Relaxed structures: In0.5Al0.5As/In0.125Ga0.875As0.125Sb0.875 on InP(001)

Each layer is strained to the substrate's lattice, and an alloy is one quasirandom cell.

A superlattice of the two layers (Al12As27Ga21In15Sb21), relaxed in r2SCAN:
96
Lattice="8.3226 0 0 0 8.3226 0 0 0 36.4788" pbc="T T T"
Al 0.004 4.16 0.626
In 8.29 0.007 0.685
Al 4.157 4.169 0.686
Al 4.185 8.312 0.703
As 2.067 4.154 1.987
As 6.254 4.246 2.029
As 2.182 0.009 2.1
As 6.132 8.238 2.192
In 2.118 2.116 3.633
In 6.21 2.126 3.617
In 2.111 6.209 3.616
Al 6.216 6.197 3.569
As 8.204 6.235 4.999
As 8.321 2.08 5.138
As 4.286 6.119 5.104
As 4.168 2.19 5.249
Al 4.195 4.198 6.64
In 8.28 4.201 6.646
In 4.199 8.276 6.631
In 8.277 8.276 6.638
As 2.186 4.279 8.049
As 6.124 4.166 8.166
As 2.077 8.214 8.16
As 6.237 8.322 8.277
In 2.114 2.118 9.563
Al 6.206 2.113 9.565
Al 2.111 6.21 9.557
Al 6.209 6.213 9.561
As 8.317 6.12 10.857
As 8.208 2.196 10.971
As 4.164 6.243 10.967
As 4.276 2.076 11.083
Al 4.197 4.195 12.37
Al 8.273 4.197 12.391
Al 4.193 8.285 12.391
In 8.281 8.284 12.359
As 2.09 4.166 13.641
As 2.171 -0.001 13.759
As 6.215 4.279 13.811
As 6.14 8.201 13.889
In 2.125 2.124 15.273
In 6.194 2.094 15.303
In 2.111 6.202 15.282
Al 6.198 6.223 15.345
As 8.239 6.162 16.725
As 0.011 2.16 16.789
As 4.145 2.07 16.932
As 4.228 6.244 16.86
Ga 4.176 4.171 18.234
Ga 8.304 4.173 18.17
In 0.065 8.307 18.249
Ga 4.108 8.305 18.297
Sb 2.061 4.166 19.75
Sb 6.26 4.154 19.806
As 2.162 8.319 19.814
Sb 6.175 0.002 19.891
Ga 2.094 6.322 21.241
Ga 2.084 2.001 21.27
Ga 6.251 2.099 21.419
Ga 6.239 6.218 21.399
Sb 4.128 2.077 22.916
Sb 4.112 6.245 22.886
Sb 0.056 6.257 22.878
Sb 0.042 2.062 22.954
Ga 0.053 4.203 24.495
Ga 4.114 4.176 24.452
Ga 0.031 8.277 24.518
Ga 4.132 8.308 24.474
Sb 6.213 4.268 25.99
Sb 6.222 8.215 26.013
Sb 2.118 4.188 26.107
Sb 2.103 8.303 26.117
Ga 2.107 2.092 27.641
In 6.227 2.08 27.649
Ga 2.188 6.238 27.733
Ga 6.122 6.245 27.73
Sb 0.002 6.192 29.179
Sb 4.067 2.05 29.337
Sb 0.103 2.145 29.272
As 4.141 6.272 29.253
Ga 4.141 4.277 30.708
Ga 0.024 4.197 30.839
Ga 4.068 8.212 30.847
In 0.115 8.299 30.95
Sb 6.2 4.186 32.322
Sb 2.13 4.201 32.371
As 2.213 8.288 32.488
Sb 6.136 8.298 32.452
Ga 2.156 2.018 33.88
Ga 6.177 2.117 33.927
Ga 2.136 6.308 33.929
Ga 6.208 6.204 33.978
Sb 0.006 2.142 35.404
Sb 0.022 6.185 35.446
Sb 4.164 2.078 35.576
Sb 4.157 6.242 35.573
